Relaxed structures: I-42d ZnSnAs2(100) on F-43m AlP(100)

2 cells of ZnSnAs2(100) on 10 of AlP(100), with [010] along [02-1]; the film is strained by +4.4% and +4.3% in the plane and −4.6% along its normal. The learned potential PET-MAD placed the film on the substrate, for up to three pairs of terminations. DFT then relaxed up to 6 Å on each side of the interface, with the rest of the substrate held and the rest of the film rigid, and the same atoms of each slab alone.

The interface (70 Al, 64 As, 70 P, 32 Sn and 32 Zn atoms), relaxed in r2SCAN+rVV10:
268
Lattice="-3.8633 11.59 0 -11.59 -3.8633 0 0 0 56" pbc="T T F"
P -5.793 -0.013 6.949
P -9.656 3.85 6.949
P -1.93 3.85 6.949
P -13.52 7.714 6.949
P -5.793 7.714 6.949
Al -12.085 0.002 8.644
Al -7.234 -0.001 8.64
Al -4.359 0.002 8.644
Al -11.097 3.862 8.64
Al -8.222 3.865 8.644
Al -3.37 3.862 8.64
Al -14.96 7.725 8.64
Al -12.085 7.729 8.644
Al -7.234 7.725 8.64
Al -4.359 7.729 8.644
P -11.588 -1.932 9.913
P -7.73 -1.929 9.915
P -11.594 1.934 9.915
P -7.725 1.931 9.913
P -3.867 1.934 9.915
P -11.588 5.794 9.913
P -7.73 5.797 9.915
P -3.861 5.794 9.913
P -7.725 9.658 9.913
P -3.867 9.661 9.915
Al -9.658 -1.901 11.296
Al -9.657 1.899 11.291
Al -1.93 1.899 11.291
Al -13.521 1.963 11.296
Al -5.795 1.963 11.296
Al -13.52 5.763 11.291
Al -9.658 5.826 11.296
Al -5.794 5.763 11.291
Al -9.657 9.626 11.291
Al -5.795 9.689 11.296
P -5.794 -0.003 12.632
P -9.658 3.861 12.632
P -1.931 3.861 12.632
P -13.521 7.724 12.632
P -5.794 7.724 12.632
P -9.659 0 12.671
P -1.932 0 12.671
P -13.522 3.864 12.671
P -5.795 3.864 12.671
P -9.659 7.727 12.671
Al -11.59 0 14.012
Al -7.727 0 14.012
Al -3.863 0 14.012
Al 0 0 14.012
Al -11.59 3.863 14.012
Al -7.727 3.863 14.012
Al -3.863 3.863 14.012
Al -11.59 7.727 14.012
Al -7.727 7.727 14.012
Al -3.863 7.727 14.012
P -11.59 -1.932 15.378
P -7.727 -1.932 15.378
P -11.59 1.932 15.378
P -7.727 1.932 15.378
P -3.863 1.932 15.378
P -11.59 5.795 15.378
P -7.727 5.795 15.378
P -3.863 5.795 15.378
P -7.727 9.658 15.378
P -3.863 9.658 15.378
Al -9.658 -1.932 16.744
Al -5.795 -1.932 16.744
Al -9.658 1.932 16.744
Al -5.795 1.932 16.744
Al -1.932 1.932 16.744
Al -13.522 5.795 16.744
Al -9.658 5.795 16.744
Al -5.795 5.795 16.744
Al -1.932 5.795 16.744
Al -5.795 9.658 16.744
P -9.658 0 18.11
P -5.795 0 18.11
P -1.932 0 18.11
P -13.522 3.863 18.11
P -9.658 3.863 18.11
P -5.795 3.863 18.11
P -1.932 3.863 18.11
P -13.522 7.727 18.11
P -9.658 7.727 18.11
P -5.795 7.727 18.11
Al -11.59 0 19.476
Al -7.727 0 19.476
Al -3.863 0 19.476
Al 0 0 19.476
Al -11.59 3.863 19.476
Al -7.727 3.863 19.476
Al -3.863 3.863 19.476
Al -11.59 7.727 19.476
Al -7.727 7.727 19.476
Al -3.863 7.727 19.476
P -11.562 1.919 20.824
P -3.906 1.919 20.824
P -11.59 5.801 20.797
P -7.688 5.785 20.818
P -3.836 5.799 20.831
P -3.864 9.674 20.84
P -11.56 -1.951 20.891
P -7.745 -1.927 20.863
P -7.731 1.942 20.866
P -7.782 9.667 20.873
Al -9.646 5.771 22.101
Al -1.98 1.819 22.165
Al -13.48 1.891 22.18
Al -9.67 1.877 22.239
Al -13.497 5.831 22.17
Al -5.765 5.819 22.18
Al -5.809 9.66 22.183
Al -9.616 -1.897 22.317
Al -5.866 -1.825 22.29
Al -5.801 1.944 22.255
P -13.431 3.881 23.448
P -1.944 3.753 23.451
P -9.682 3.885 23.523
P -9.572 7.667 23.484
P -2.108 -0.063 23.618
P -5.648 3.942 23.614
P -5.711 7.727 23.554
P -9.643 0.03 23.737
P -6.004 0.115 23.719
P -13.459 7.695 23.667
Al -7.679 3.693 24.693
Al -7.665 8.188 24.817
Al -11.692 -0.262 24.892
Al -0.115 0.019 24.861
Al -11.604 3.864 24.945
Al -11.416 7.36 24.866
Al -3.692 7.644 24.897
Al -3.677 3.786 25.026
Al -4.093 -0.109 25.094
Al -7.874 0.316 25.409
As -12.113 1.789 26.183
P -2.862 5.765 26.169
P -8.748 9.578 26.25
P -11.361 -2.135 26.34
As -3.83 9.624 26.302
As -3.973 1.899 26.529
P -11.277 5.673 26.487
P -7.977 2.747 26.676
As -5.521 8.001 27.027
Zn -7.981 -0.938 27.581
Sn -1.77 1.417 27.899
Zn -5.931 2.584 27.874
Zn -9.395 4.584 27.87
Sn -13.34 6.287 27.948
Zn -7.505 8.949 28.117
Sn -10.62 0.649 28.161
Sn -3.84 6.564 28.365
As -8.478 6.743 29.053
As -12.536 8.659 29.082
As -6.654 0.661 29.231
As -6.382 10.739 29.333
As -4.85 4.42 29.414
As -10.389 2.983 29.462
As -12.402 -0.772 29.633
As -14.189 4.583 29.745
Sn -10.479 7.681 30.631
Zn -10.48 -1.997 30.692
Sn -4.619 -0.053 30.751
Sn -8.428 1.871 30.791
Zn -2.824 3.845 30.805
Sn -6.681 5.755 30.759
Zn -4.638 9.62 30.76
Zn -12.204 3.727 30.88
As -13.337 1.878 31.999
As -15.269 7.673 31.999
As -9.431 -0.169 32.151
As -3.722 1.992 32.15
As -11.363 5.626 32.151
As -5.654 7.787 32.15
As -7.543 3.809 32.303
As -9.474 9.604 32.303
Zn -7.546 -1.022 33.548
Sn -11.411 0.908 33.544
Sn -1.743 0.916 33.544
Zn -5.607 2.847 33.548
Zn -9.477 4.773 33.548
Sn -13.342 6.704 33.544
Sn -3.674 6.711 33.544
Zn -7.538 8.642 33.548
As -6.576 0.913 34.789
As -8.508 6.708 34.789
As -8.551 -2.837 34.94
As -10.483 2.958 34.94
As -4.602 4.661 34.941
As -6.533 10.456 34.941
As -12.372 -1.02 35.093
As -14.303 4.775 35.093
Zn -10.436 -1.982 36.337
Sn -4.65 -0.057 36.334
Sn -8.504 1.882 36.334
Zn -12.367 3.813 36.337
Zn -2.717 3.807 36.338
Sn -6.582 5.738 36.334
Sn -10.435 7.677 36.334
Zn -4.648 9.602 36.338
As -13.337 1.878 37.579
As -15.269 7.673 37.579
As -9.431 -0.169 37.731
As -3.722 1.992 37.73
As -11.363 5.626 37.731
As -5.654 7.787 37.73
As -7.543 3.809 37.882
As -9.474 9.604 37.882
Zn -7.546 -1.022 39.128
Sn -11.411 0.908 39.124
Sn -1.743 0.916 39.124
Zn -5.607 2.847 39.127
Zn -9.477 4.773 39.128
Sn -13.342 6.704 39.124
Sn -3.674 6.711 39.124
Zn -7.538 8.642 39.127
As -6.576 0.913 40.368
As -8.508 6.708 40.368
As -8.551 -2.837 40.52
As -10.483 2.958 40.52
As -4.602 4.661 40.52
As -6.533 10.456 40.52
As -12.372 -1.02 40.672
As -14.303 4.775 40.672
Zn -10.436 -1.982 41.917
Sn -4.65 -0.057 41.914
Sn -8.504 1.882 41.914
Zn -12.367 3.813 41.917
Zn -2.717 3.807 41.918
Sn -6.582 5.738 41.914
Sn -10.435 7.677 41.914
Zn -4.648 9.602 41.918
As -13.337 1.878 43.158
As -15.269 7.673 43.158
As -9.431 -0.169 43.31
As -3.722 1.992 43.309
As -11.363 5.626 43.31
As -5.654 7.787 43.309
As -7.543 3.809 43.462
As -9.474 9.604 43.462
Zn -7.526 -0.993 44.724
Sn -1.771 0.846 44.725
Sn -11.414 0.888 44.664
Zn -5.634 2.836 44.682
Zn -9.458 4.802 44.724
Sn -3.702 6.641 44.725
Sn -13.345 6.683 44.664
Zn -7.565 8.631 44.682
As -6.55 0.969 45.909
As -8.481 6.764 45.909
As -10.441 2.848 46.047
As -12.373 8.643 46.047
As -4.875 4.723 46.177
As -6.806 10.518 46.177
As -12.25 -1.094 46.313
As -14.182 4.701 46.313
Zn -2.811 3.726 46.688
Zn -4.743 9.521 46.688
Zn -9.897 -1.487 47.379
Zn -11.829 4.308 47.379
Sn -8.423 1.938 47.528
Sn -10.355 7.733 47.528
Sn -4.793 0.391 47.853
Sn -6.725 6.186 47.853
As -6.409 -1.513 48.991
As -8.34 4.282 48.991
As -8.594 -0.343 49.068
As -10.525 5.452 49.068

The strained slab of I-42d ZnSnAs2(100) alone (64 As, 32 Sn and 32 Zn atoms), relaxed in r2SCAN+rVV10:
128
Lattice="-3.8633 11.59 0 -11.59 -3.8633 0 0 0 35.84" pbc="T T F"
As -1.858 4.765 6.646
As -3.791 10.561 6.645
As -3.035 2.56 6.667
As -4.966 8.355 6.666
Sn -11.112 0.487 8.138
Sn -1.495 0.844 8.109
Sn -13.045 6.283 8.138
Sn -3.427 6.638 8.109
Zn -4.869 2.678 8.293
Zn -6.799 8.473 8.293
Zn -8.494 -0.636 8.515
Zn -10.427 5.16 8.515
As -6.594 0.968 9.168
As -8.526 6.763 9.168
As -10.569 2.852 9.399
As -12.501 8.645 9.4
As -4.643 4.754 9.528
As -6.574 10.549 9.528
As -12.306 -1.14 9.829
As -14.238 4.654 9.828
Sn -8.51 1.943 10.824
Sn -10.442 7.738 10.825
Zn -10.357 -2.051 10.943
Sn -4.73 -0.043 10.858
Zn -12.289 3.744 10.943
Zn -2.714 3.796 10.874
Sn -6.662 5.752 10.858
Zn -4.645 9.591 10.874
As -13.326 1.868 12.117
As -15.258 7.663 12.117
As -9.419 -0.179 12.269
As -3.711 1.982 12.269
As -11.351 5.616 12.269
As -5.643 7.777 12.269
As -7.531 3.799 12.421
As -9.463 9.594 12.421
Zn -7.535 -1.032 13.666
Sn -11.399 0.899 13.663
Sn -1.731 0.906 13.663
Zn -5.595 2.837 13.666
Zn -9.466 4.763 13.666
Sn -13.331 6.694 13.663
Sn -3.663 6.701 13.663
Zn -7.527 8.632 13.666
As -6.565 0.903 14.907
As -8.497 6.698 14.907
As -8.54 -2.847 15.059
As -10.472 2.948 15.059
As -4.59 4.651 15.059
As -6.522 10.446 15.059
As -12.36 -1.03 15.211
As -14.292 4.765 15.211
Zn -10.424 -1.992 16.456
Sn -4.638 -0.067 16.453
Sn -8.492 1.872 16.453
Zn -12.356 3.803 16.456
Zn -2.705 3.797 16.456
Sn -6.57 5.728 16.453
Sn -10.424 7.667 16.453
Zn -4.637 9.592 16.456
As -13.326 1.868 17.697
As -15.258 7.663 17.697
As -9.419 -0.179 17.849
As -3.711 1.982 17.848
As -11.351 5.616 17.849
As -5.643 7.777 17.848
As -7.531 3.799 18.001
As -9.463 9.594 18.001
Zn -7.535 -1.032 19.246
Sn -11.399 0.899 19.243
Sn -1.731 0.906 19.242
Zn -5.595 2.837 19.246
Zn -9.466 4.763 19.246
Sn -13.331 6.694 19.243
Sn -3.663 6.701 19.242
Zn -7.527 8.632 19.246
As -6.565 0.903 20.487
As -8.497 6.698 20.487
As -8.54 -2.847 20.638
As -10.472 2.948 20.638
As -4.59 4.651 20.639
As -6.522 10.446 20.639
As -12.36 -1.03 20.791
As -14.292 4.765 20.791
Zn -10.424 -1.992 22.036
Sn -4.638 -0.067 22.032
Sn -8.492 1.872 22.032
Zn -12.356 3.803 22.036
Zn -2.705 3.797 22.036
Sn -6.57 5.728 22.032
Sn -10.424 7.667 22.032
Zn -4.637 9.592 22.036
As -13.326 1.868 23.277
As -15.258 7.663 23.277
As -9.419 -0.179 23.429
As -3.711 1.982 23.428
As -11.351 5.616 23.429
As -5.643 7.777 23.428
As -7.531 3.799 23.581
As -9.463 9.594 23.581
Zn -7.515 -1.003 24.842
Sn -1.759 0.836 24.843
Sn -11.402 0.878 24.782
Zn -5.622 2.826 24.8
Zn -9.446 4.792 24.842
Sn -3.691 6.631 24.843
Sn -13.334 6.673 24.782
Zn -7.554 8.621 24.8
As -6.538 0.959 26.028
As -8.47 6.754 26.028
As -10.43 2.838 26.166
As -12.361 8.633 26.166
As -4.863 4.713 26.295
As -6.795 10.508 26.295
As -12.239 -1.104 26.432
As -14.17 4.691 26.432
Zn -2.8 3.716 26.807
Zn -4.731 9.511 26.807
Zn -9.886 -1.497 27.498
Zn -11.818 4.298 27.498
Sn -8.412 1.928 27.647
Sn -10.343 7.723 27.647
Sn -4.782 0.381 27.971
Sn -6.713 6.176 27.971
As -6.397 -1.523 29.11
As -8.329 4.272 29.11
As -8.582 -0.353 29.187
As -10.514 5.442 29.187

The interface (70 Al, 64 As, 70 P, 32 Sn and 32 Zn atoms), relaxed in r2SCAN+rVV10:
268
Lattice="-3.8633 11.59 0 -11.59 -3.8633 0 0 0 53.76" pbc="T T F"
P -5.792 -0.247 7.24
P -9.658 0.253 7.241
P -1.931 0.253 7.241
P -9.656 3.616 7.24
P -1.929 3.616 7.24
P -13.521 4.116 7.241
P -5.794 4.116 7.241
P -13.519 7.479 7.24
P -5.792 7.479 7.24
P -9.658 7.98 7.241
Al -9.655 -1.929 7.268
Al -13.518 1.935 7.268
Al -5.791 1.935 7.268
Al -9.655 5.798 7.268
Al -5.791 9.661 7.268
Al -11.589 -3.863 8.649
Al -7.725 0 8.649
Al -11.589 3.863 8.649
Al -3.862 3.863 8.649
Al -7.725 7.727 8.649
Al -11.59 -0.003 8.651
Al -3.864 -0.003 8.651
Al -7.727 3.86 8.651
Al -11.59 7.724 8.651
Al -3.864 7.724 8.651
P -11.573 -1.934 10.041
P -7.743 -1.933 10.039
P -11.607 1.93 10.039
P -7.709 1.929 10.041
P -3.88 1.931 10.039
P -11.573 5.792 10.041
P -7.743 5.794 10.039
P -3.846 5.792 10.041
P -7.709 9.656 10.041
P -3.88 9.657 10.039
Al -9.655 -1.931 11.416
Al -5.795 -1.933 11.391
Al -13.519 1.932 11.416
Al -9.658 1.931 11.391
Al -5.792 1.932 11.416
Al -1.932 1.931 11.391
Al -13.522 5.794 11.391
Al -9.656 5.796 11.416
Al -5.795 5.794 11.391
Al -5.792 9.659 11.416
P -9.658 0 12.768
P -5.795 0 12.768
P -1.932 0 12.768
P -13.522 3.863 12.768
P -9.658 3.863 12.768
P -5.795 3.863 12.768
P -1.932 3.863 12.768
P -13.522 7.727 12.768
P -9.658 7.727 12.768
P -5.795 7.727 12.768
Al -11.59 0 14.134
Al -7.727 0 14.134
Al -3.863 0 14.134
Al 0 0 14.134
Al -11.59 3.863 14.134
Al -7.727 3.863 14.134
Al -3.863 3.863 14.134
Al -11.59 7.727 14.134
Al -7.727 7.727 14.134
Al -3.863 7.727 14.134
P -11.59 -1.932 15.5
P -7.727 -1.932 15.5
P -11.59 1.932 15.5
P -7.727 1.932 15.5
P -3.863 1.932 15.5
P -11.59 5.795 15.5
P -7.727 5.795 15.5
P -3.863 5.795 15.5
P -7.727 9.658 15.5
P -3.863 9.658 15.5
Al -9.658 -1.932 16.866
Al -5.795 -1.932 16.866
Al -9.658 1.932 16.866
Al -5.795 1.932 16.866
Al -1.932 1.932 16.866
Al -13.522 5.795 16.866
Al -9.658 5.795 16.866
Al -5.795 5.795 16.866
Al -1.932 5.795 16.866
Al -5.795 9.658 16.866
P -9.658 0 18.232
P -5.795 0 18.232
P -1.932 0 18.232
P -13.522 3.863 18.232
P -9.658 3.863 18.232
P -5.795 3.863 18.232
P -1.932 3.863 18.232
P -13.522 7.727 18.232
P -9.658 7.727 18.232
P -5.795 7.727 18.232
Al -3.873 7.681 19.54
Al -11.595 -3.82 19.564
Al -7.734 -0.046 19.63
Al -3.867 -0.016 19.595
Al -11.591 0.053 19.623
Al -11.562 3.849 19.599
Al -7.724 3.824 19.646
Al -3.875 3.85 19.639
Al -11.585 7.706 19.615
Al -7.726 7.691 19.583
P -3.829 9.643 20.801
P -11.655 -1.907 20.945
P -7.73 1.853 21.03
P -3.822 1.869 20.994
P -11.579 1.981 21.028
P -11.403 5.77 20.963
P -7.701 5.806 20.988
P -3.926 5.833 20.961
P -7.806 9.614 20.958
P -7.826 -1.994 21.056
Al -13.431 5.712 22.083
Al -5.753 9.641 22.11
Al -2.003 5.835 22.32
Al -9.835 -1.98 22.402
Al -9.649 1.94 22.441
Al -5.75 1.867 22.352
Al -1.915 2.056 22.423
Al -5.823 5.809 22.413
Al -9.747 9.527 22.389
Al -9.515 5.777 22.483
P -13.756 7.513 23.509
P -5.486 3.794 23.599
P -13.73 3.978 23.635
P -1.782 -0.134 23.674
P -2.152 4.011 23.708
P -5.671 -0.221 23.795
P -9.917 -0.025 23.826
P -5.995 8.012 23.782
P -9.362 3.861 23.86
P -9.743 7.646 24.041
Al -3.763 9.741 24.346
Al -7.51 10.087 24.432
Al -11.957 7.344 24.943
Sn -11.585 4.548 25.036
Al -11.964 0.508 25.136
Al -7.174 3.598 25.091
Sn -7.86 -0.485 25.231
Zn -4.774 7.176 25.66
Zn -2.221 0.895 25.811
As -9.423 6.64 26.352
As -5.538 5.059 26.545
As -8.796 -2.542 26.633
As -7.424 1.624 26.689
As -11.56 2.528 26.671
As -3.445 8.924 26.663
As -3.551 -0.883 26.798
As -1.274 2.815 26.819
Sn -3.393 4.025 27.947
Zn -9.461 2.286 27.966
Zn -13.117 3.938 28.031
Zn -10.915 7.972 27.953
Zn -10.877 -1.812 28.06
Sn -5.483 0.375 28.11
Sn -7.343 6.206 28.058
Sn -5.319 9.859 28.197
As -12.09 5.997 29.196
As -10.149 0.24 29.271
As -8.273 4.038 29.368
As -2.572 6.071 29.449
As -6.259 -1.774 29.455
As -0.506 0.377 29.457
As -4.366 2.202 29.606
As -6.321 7.984 29.718
Sn -8.26 -0.744 30.828
Sn -12.114 1.195 30.827
Zn -2.456 1.194 30.831
Zn -6.327 3.12 30.831
Sn -10.192 5.051 30.828
Sn -14.046 6.99 30.827
Zn -4.388 6.989 30.831
Zn -8.259 8.915 30.831
As -3.426 -0.74 32.072
As -5.358 5.055 32.072
As -7.333 1.305 32.223
As -1.451 3.008 32.224
As -9.264 7.1 32.223
As -3.383 8.803 32.224
As -9.221 -2.673 32.376
As -11.153 3.122 32.376
Zn -11.156 -1.709 33.621
Sn -5.353 0.229 33.617
Zn -9.217 2.16 33.621
Zn -13.088 4.086 33.621
Sn -3.431 4.085 33.617
Sn -7.285 6.024 33.617
Zn -11.149 7.955 33.621
Sn -5.363 9.88 33.617
As -10.187 0.226 34.862
As -12.119 6.021 34.862
As -6.281 -1.822 35.014
As -0.572 0.339 35.013
As -8.212 3.974 35.014
As -2.504 6.134 35.013
As -4.392 2.156 35.166
As -6.324 7.951 35.166
Sn -8.26 -0.744 36.407
Sn -12.114 1.195 36.407
Zn -2.456 1.194 36.41
Zn -6.327 3.12 36.411
Sn -10.192 5.051 36.407
Sn -14.046 6.99 36.407
Zn -4.388 6.989 36.41
Zn -8.259 8.915 36.411
As -3.426 -0.74 37.652
As -5.358 5.055 37.652
As -7.333 1.305 37.803
As -1.451 3.008 37.804
As -9.264 7.1 37.803
As -3.383 8.803 37.804
As -9.221 -2.673 37.956
As -11.153 3.122 37.956
Zn -11.156 -1.709 39.201
Sn -5.353 0.229 39.197
Zn -9.217 2.16 39.2
Zn -13.088 4.086 39.201
Sn -3.431 4.085 39.197
Sn -7.285 6.024 39.197
Zn -11.149 7.955 39.2
Sn -5.363 9.88 39.197
As -10.187 0.226 40.441
As -12.119 6.021 40.441
As -6.281 -1.822 40.593
As -0.572 0.339 40.593
As -8.212 3.974 40.593
As -2.504 6.134 40.593
As -4.392 2.156 40.745
As -6.324 7.951 40.745
Sn -8.26 -0.744 41.987
Sn -12.114 1.195 41.987
Zn -2.456 1.194 41.99
Zn -6.327 3.12 41.991
Sn -10.192 5.051 41.987
Sn -14.046 6.99 41.987
Zn -4.388 6.989 41.99
Zn -8.259 8.915 41.991
As -3.449 -0.72 43.189
As -5.381 5.075 43.189
As -7.322 1.294 43.373
As -1.46 3 43.383
As -9.254 7.089 43.373
As -3.392 8.795 43.383
As -9.206 -2.678 43.547
As -11.137 3.117 43.547
Sn -3.517 4.028 44.743
Sn -5.448 9.823 44.743
Zn -11.128 -1.665 44.786
Sn -5.386 0.151 44.806
Zn -9.097 2.276 44.84
Zn -13.06 4.13 44.786
Sn -7.318 5.946 44.806
Zn -11.028 8.071 44.84
As -9.812 0.073 46.194
As -0.652 0.314 46.232
As -11.744 5.868 46.194
As -2.583 6.109 46.232
As -6.523 -1.648 46.349
Sn -11.965 1.133 46.286
As -8.454 4.147 46.349
Sn -13.897 6.928 46.286
As -4.282 2.055 46.352
As -6.214 7.85 46.352
Zn -6.392 3.094 46.465
Zn -8.324 8.889 46.465

The strained slab of I-42d ZnSnAs2(100) alone (64 As, 32 Sn and 32 Zn atoms), relaxed in r2SCAN+rVV10:
128
Lattice="-3.8633 11.59 0 -11.59 -3.8633 0 0 0 35.84" pbc="T T F"
Sn -7.73 -1.321 7.066
Zn -2.455 1.042 8.715
Zn -4.346 6.861 8.705
As -3.491 -1.072 8.805
As -1.448 3.135 8.793
As -5.418 4.77 8.805
As -3.332 8.939 8.819
As -11.453 2.616 8.912
Sn -10.344 4.766 8.945
As -9.183 6.979 8.926
As -7.77 0.274 9.202
As -8.847 -2.01 9.299
Zn -11.372 -1.698 10.354
Sn -5.35 -0.043 10.419
Zn -9.454 2.024 10.397
Sn -3.424 3.888 10.378
Zn -13.294 3.955 10.354
Sn -7.215 5.862 10.442
Zn -11.095 7.898 10.442
Sn -5.314 9.703 10.373
As -12.157 5.898 11.6
As -10.257 0.084 11.689
As -0.561 0.214 11.77
As -8.248 3.783 11.77
As -2.539 5.962 11.817
As -6.271 -1.991 11.912
As -4.458 1.978 11.941
As -6.34 7.83 11.992
Sn -8.291 -0.895 13.2
Sn -12.145 1.044 13.2
Zn -2.487 1.043 13.203
Zn -6.357 2.969 13.203
Sn -10.222 4.9 13.2
Sn -14.076 6.839 13.2
Zn -4.418 6.838 13.203
Zn -8.289 8.764 13.203
As -3.456 -0.891 14.444
As -5.388 4.904 14.444
As -7.363 1.154 14.595
As -1.482 2.857 14.596
As -9.295 6.949 14.595
As -3.413 8.652 14.596
As -9.252 -2.824 14.748
As -11.183 2.971 14.748
Zn -11.187 -1.86 15.993
Sn -5.384 0.078 15.989
Zn -9.247 2.009 15.993
Zn -13.118 3.935 15.993
Sn -3.462 3.934 15.99
Sn -7.315 5.873 15.989
Zn -11.179 7.804 15.993
Sn -5.393 9.729 15.99
As -10.217 0.075 17.234
As -12.149 5.87 17.234
As -6.311 -1.973 17.386
As -0.602 0.188 17.385
As -8.242 3.822 17.386
As -2.534 5.983 17.385
As -4.423 2.005 17.538
As -6.354 7.8 17.538
Sn -8.291 -0.895 18.779
Sn -12.145 1.044 18.779
Zn -2.487 1.043 18.783
Zn -6.357 2.969 18.783
Sn -10.222 4.9 18.779
Sn -14.076 6.839 18.779
Zn -4.418 6.838 18.783
Zn -8.289 8.764 18.783
As -3.456 -0.891 20.024
As -5.388 4.904 20.024
As -7.363 1.154 20.175
As -1.482 2.857 20.176
As -9.295 6.949 20.175
As -3.413 8.652 20.176
As -9.252 -2.824 20.328
As -11.183 2.971 20.328
Zn -11.187 -1.86 21.573
Sn -5.384 0.078 21.569
Zn -9.247 2.009 21.573
Zn -13.118 3.935 21.573
Sn -3.462 3.934 21.569
Sn -7.315 5.873 21.569
Zn -11.179 7.804 21.573
Sn -5.393 9.729 21.569
As -10.217 0.075 22.814
As -12.149 5.87 22.814
As -6.311 -1.973 22.966
As -0.602 0.188 22.965
As -8.242 3.822 22.966
As -2.534 5.983 22.965
As -4.423 2.005 23.117
As -6.354 7.8 23.117
Sn -8.291 -0.895 24.359
Sn -12.145 1.044 24.359
Zn -2.487 1.043 24.362
Zn -6.357 2.969 24.363
Sn -10.222 4.9 24.359
Sn -14.076 6.839 24.359
Zn -4.418 6.838 24.362
Zn -8.289 8.764 24.363
As -3.479 -0.871 25.561
As -5.411 4.924 25.561
As -7.353 1.143 25.745
As -9.284 6.938 25.745
As -1.491 2.849 25.756
As -3.423 8.644 25.756
As -9.236 -2.829 25.92
As -11.168 2.966 25.92
Sn -3.547 3.877 27.115
Sn -5.479 9.672 27.115
Zn -11.158 -1.816 27.158
Sn -5.417 0 27.179
Zn -9.127 2.125 27.212
Zn -13.09 3.979 27.158
Sn -7.348 5.795 27.179
Zn -11.059 7.92 27.212
As -9.842 -0.078 28.566
As -0.682 0.163 28.604
As -11.774 5.717 28.566
As -2.614 5.958 28.604
As -6.553 -1.799 28.721
Sn -11.996 0.982 28.658
As -4.312 1.904 28.724
As -8.485 3.996 28.721
Sn -13.927 6.777 28.658
As -6.244 7.699 28.724
Zn -6.423 2.942 28.837
Zn -8.354 8.737 28.837
